Relaxed structures: Pb(111) on Ca-ended CaSnO3(010) (orthorhombic perovskite structure)

The metal film is strained to fit the substrate, and the learned potential PET-MAD placed it. DFT then relaxed the substrate's upper half and the film's two nearest planes, with the rest of the film rigid.

The strained film alone (24 Pb atoms), relaxed in r2SCAN+rVV10:
24
Lattice="0 5.6703 0 -10.9951 0 0 0 0 37.0062" pbc="T T F"
Pb -5.021 2.783 22.742
Pb -1.35 2.78 22.739
Pb -10.518 5.59 22.712
Pb -6.842 5.626 22.735
Pb -3.186 5.616 22.738
Pb -8.705 2.805 22.755
Pb -10.523 1.938 25.507
Pb -6.855 1.937 25.509
Pb -3.191 1.94 25.502
Pb -8.693 4.771 25.481
Pb -5.027 4.776 25.503
Pb -1.367 4.771 25.515
Pb -8.689 1.223 28.486
Pb -5.024 1.223 28.486
Pb -1.359 1.223 28.486
Pb -10.522 4.058 28.486
Pb -6.856 4.058 28.486
Pb -3.192 4.058 28.486
Pb -10.522 0.277 31.346
Pb -6.857 0.277 31.346
Pb -3.192 0.277 31.346
Pb -8.689 3.113 31.346
Pb -5.024 3.113 31.346
Pb -1.359 3.113 31.346

The substrate's slab alone (16 Ca, 48 O and 16 Sn atoms), relaxed in r2SCAN+rVV10:
80
Lattice="0 5.6703 0 -10.9951 0 0 0 0 37.0062" pbc="T T F"
O -9.265 1.109 5.5
O -3.767 1.109 5.5
O -9.98 3.944 5.5
O -4.482 3.944 5.5
Sn -10.898 0.029 5.933
Sn -5.401 0.029 5.933
Sn -8.346 2.864 5.933
Sn -2.848 2.864 5.933
O -6.671 1.606 6.255
O -1.174 1.606 6.255
O -7.075 4.441 6.255
O -1.578 4.441 6.255
Ca -8.132 0.289 7.794
Ca -2.634 0.289 7.794
Ca -5.614 3.124 7.794
Ca -0.117 3.124 7.794
O -8.832 2.62 7.878
O -3.335 2.62 7.878
O -10.412 5.455 7.878
O -4.914 5.455 7.878
O -6.598 1.672 9.361
O -1.101 1.672 9.361
O -7.147 4.507 9.361
O -1.65 4.507 9.361
Sn -8.247 2.826 9.84
Sn -2.749 2.826 9.84
Sn -5.498 5.661 9.84
Sn -0.001 5.661 9.84
O -9.342 1.143 10.271
O -3.844 1.143 10.271
O -9.901 3.978 10.271
O -4.403 3.978 10.271
O -6.07 0.218 11.799
O -0.573 0.218 11.799
Ca -10.917 2.528 11.799
Ca -5.42 2.528 11.799
O -7.674 3.053 11.799
O -2.176 3.053 11.799
Ca -8.324 5.364 11.799
Ca -2.827 5.364 11.799
O -9.329 1.135 13.341
O -3.832 1.135 13.341
O -9.912 3.97 13.341
O -4.415 3.97 13.341
Sn -8.247 2.834 13.77
Sn -2.749 2.834 13.77
Sn -5.498 5.669 13.77
Sn 0 5.669 13.77
O -6.581 1.696 14.192
O -1.083 1.696 14.192
O -7.163 4.531 14.192
O -1.666 4.531 14.192
Ca -8.172 0.309 15.729
Ca -2.675 0.309 15.729
O -8.813 2.612 15.737
O -3.316 2.612 15.737
Ca -5.572 3.144 15.729
Ca -0.075 3.144 15.729
O -10.429 5.447 15.737
O -4.931 5.447 15.737
O -6.545 1.726 17.289
O -1.048 1.726 17.289
O -7.199 4.561 17.289
O -1.702 4.561 17.289
Sn -8.263 2.818 17.718
Sn -2.766 2.818 17.718
Sn -10.979 5.653 17.718
Sn -5.481 5.653 17.718
O -9.28 1.081 18.106
O -3.782 1.081 18.106
O -9.962 3.916 18.106
O -4.465 3.916 18.106
Ca -5.622 2.473 19.486
Ca -0.125 2.473 19.486
Ca -8.122 5.308 19.486
Ca -2.625 5.308 19.486
O -5.974 0.227 19.669
O -0.477 0.227 19.669
O -7.77 3.062 19.669
O -2.272 3.062 19.669

The strained film alone (24 Pb atoms), relaxed in r2SCAN+rVV10:
24
Lattice="0 5.6703 0 -10.9951 0 0 0 0 37.0062" pbc="T T F"
Pb -8.7 1.822 21.637
Pb -5.035 1.822 21.637
Pb -1.369 1.822 21.637
Pb -10.532 4.657 21.637
Pb -6.867 4.657 21.637
Pb -3.202 4.657 21.637
Pb -10.532 0.956 24.408
Pb -6.867 0.956 24.408
Pb -3.202 0.956 24.408
Pb -8.699 3.791 24.408
Pb -5.034 3.791 24.408
Pb -1.369 3.791 24.408
Pb -8.697 0.161 27.401
Pb -5.032 0.161 27.401
Pb -1.367 0.161 27.401
Pb -10.529 2.996 27.401
Pb -6.864 2.996 27.401
Pb -3.199 2.996 27.401
Pb -8.697 2.051 30.261
Pb -5.032 2.051 30.261
Pb -1.367 2.051 30.261
Pb -10.529 4.886 30.261
Pb -6.864 4.886 30.261
Pb -3.199 4.886 30.261
